Relaxed structures: Ag(111) on MoN(10−11) (δ-MoN structure)

The metal film is strained to fit the substrate, and the learned potential PET-MAD placed it. DFT then relaxed the substrate's upper half and the film's two nearest planes, with the rest of the film rigid.

The substrate's slab alone (48 Mo and 48 N atoms), relaxed in r2SCAN+rVV10:
96
Lattice="-2.0401 5.3475 0 -14.0164 -5.3475 0 0 0 30.2869" pbc="T T F"
N -11.019 -1.142 5.5
N -12.053 1.526 5.521
N -4.025 1.526 5.521
N -5.031 4.206 5.5
Mo -9.969 2.321 5.948
Mo -1.941 2.321 5.948
Mo -11.844 -2.978 5.959
N -13.986 -2.271 6.036
N -5.957 -2.271 6.036
Mo -8.965 -0.358 5.964
Mo -0.937 -0.358 5.964
Mo -12.859 -0.323 5.96
Mo -4.831 -0.323 5.96
N -14.994 0.403 6.04
N -6.966 0.403 6.04
Mo -5.856 2.369 5.959
N -8.989 -1.918 7.401
N -10.025 0.79 7.403
N -1.997 0.79 7.403
N -3.001 3.429 7.401
Mo -14.017 -3.837 7.502
Mo -15.05 -1.127 7.509
Mo -7.021 -1.127 7.509
Mo -8.029 1.51 7.502
Mo -10.037 -3.823 7.6
Mo -11.061 -1.164 7.583
Mo -4.049 1.525 7.6
Mo -5.073 4.184 7.583
N -11.995 -3.05 8.037
N -13.012 -0.368 8.037
N -4.983 -0.368 8.037
N -6.006 2.297 8.037
N -14.793 -2.587 9.15
N -8.805 2.761 9.15
N -13.87 -5.287 9.165
N -7.881 0.061 9.165
Mo -8.772 -1.941 9.602
Mo -13.848 0.828 9.644
Mo -5.819 0.828 9.644
Mo -9.876 0.952 9.602
Mo -1.848 0.952 9.602
Mo -2.784 3.406 9.602
Mo -12.786 -1.815 9.653
Mo -4.758 -1.815 9.653
N -10.764 -1.044 9.768
N -2.736 -1.044 9.768
N -9.87 -3.766 9.885
N -3.882 1.582 9.885
N -12.875 -3.374 11.139
N -13.938 -0.739 11.131
N -5.91 -0.739 11.131
N -6.887 1.973 11.139
Mo -13.946 -5.257 11.298
Mo -14.909 -2.703 11.314
Mo -10.913 -2.551 11.313
Mo -11.898 -0.024 11.308
Mo -3.87 -0.024 11.308
Mo -7.958 0.09 11.298
Mo -8.921 2.644 11.314
Mo -4.925 2.797 11.313
N -8.848 -1.857 11.769
N -9.934 0.804 11.78
N -1.906 0.804 11.78
N -2.86 3.491 11.769
N -11.736 -1.42 12.941
N -12.73 1.265 12.884
N -4.702 1.265 12.884
N -5.748 3.928 12.941
Mo -12.646 -3.34 13.353
Mo -9.701 -0.651 13.429
Mo -13.695 -0.595 13.351
Mo -5.667 -0.595 13.351
Mo -6.657 2.008 13.353
Mo -3.713 4.696 13.429
N -13.716 -5.228 13.52
N -14.711 -2.568 13.525
N -7.728 0.119 13.52
Mo -10.717 2.034 13.453
Mo -2.688 2.034 13.453
N -8.723 2.78 13.525
N -9.744 -2.186 14.897
N -10.759 0.476 14.902
N -2.731 0.476 14.902
N -3.756 3.161 14.897
Mo -11.885 -1.474 14.987
Mo -7.749 -1.439 14.967
Mo -12.907 1.189 14.987
Mo -8.776 1.247 14.981
Mo -4.879 1.189 14.987
Mo -0.748 1.247 14.981
Mo -5.897 3.874 14.987
Mo -1.761 3.908 14.967
N -12.699 -3.326 15.436
N -13.729 -0.646 15.433
N -5.7 -0.646 15.433
N -6.711 2.022 15.436

The strained film alone (48 Ag atoms), relaxed in r2SCAN+rVV10:
48
Lattice="-2.0401 5.3475 0 -14.0164 -5.3475 0 0 0 30.2869" pbc="T T F"
Ag -11.841 -3.679 17.566
Ag -14.687 -3.233 17.566
Ag -7.169 -1.897 17.566
Ag -10.015 -1.451 17.566
Ag -12.861 -1.005 17.566
Ag -15.707 -0.56 17.566
Ag -2.497 -0.114 17.566
Ag -5.343 0.332 17.566
Ag -8.189 0.777 17.566
Ag -11.035 1.223 17.566
Ag -3.517 2.56 17.566
Ag -6.363 3.005 17.566
Ag -10.289 -3.087 19.916
Ag -13.135 -2.642 19.916
Ag -5.617 -1.305 19.916
Ag -8.463 -0.859 19.916
Ag -11.309 -0.414 19.916
Ag -14.155 0.032 19.916
Ag -0.945 0.477 19.916
Ag -3.791 0.923 19.916
Ag -6.637 1.369 19.916
Ag -9.483 1.814 19.916
Ag -1.965 3.151 19.916
Ag -4.811 3.597 19.916
Ag -13.405 -4.275 22.244
Ag -8.733 -2.493 22.244
Ag -11.579 -2.047 22.244
Ag -14.425 -1.602 22.244
Ag -4.061 -0.71 22.244
Ag -6.907 -0.265 22.244
Ag -9.753 0.181 22.244
Ag -12.599 0.627 22.244
Ag -2.235 1.518 22.244
Ag -5.081 1.963 22.244
Ag -7.927 2.409 22.244
Ag -3.255 4.192 22.244
Ag -11.848 -3.681 24.597
Ag -14.694 -3.235 24.597
Ag -7.176 -1.899 24.597
Ag -10.022 -1.453 24.597
Ag -12.868 -1.007 24.597
Ag -15.714 -0.562 24.597
Ag -2.503 -0.116 24.597
Ag -5.35 0.329 24.597
Ag -8.196 0.775 24.597
Ag -11.042 1.221 24.597
Ag -3.524 2.558 24.597
Ag -6.37 3.003 24.597
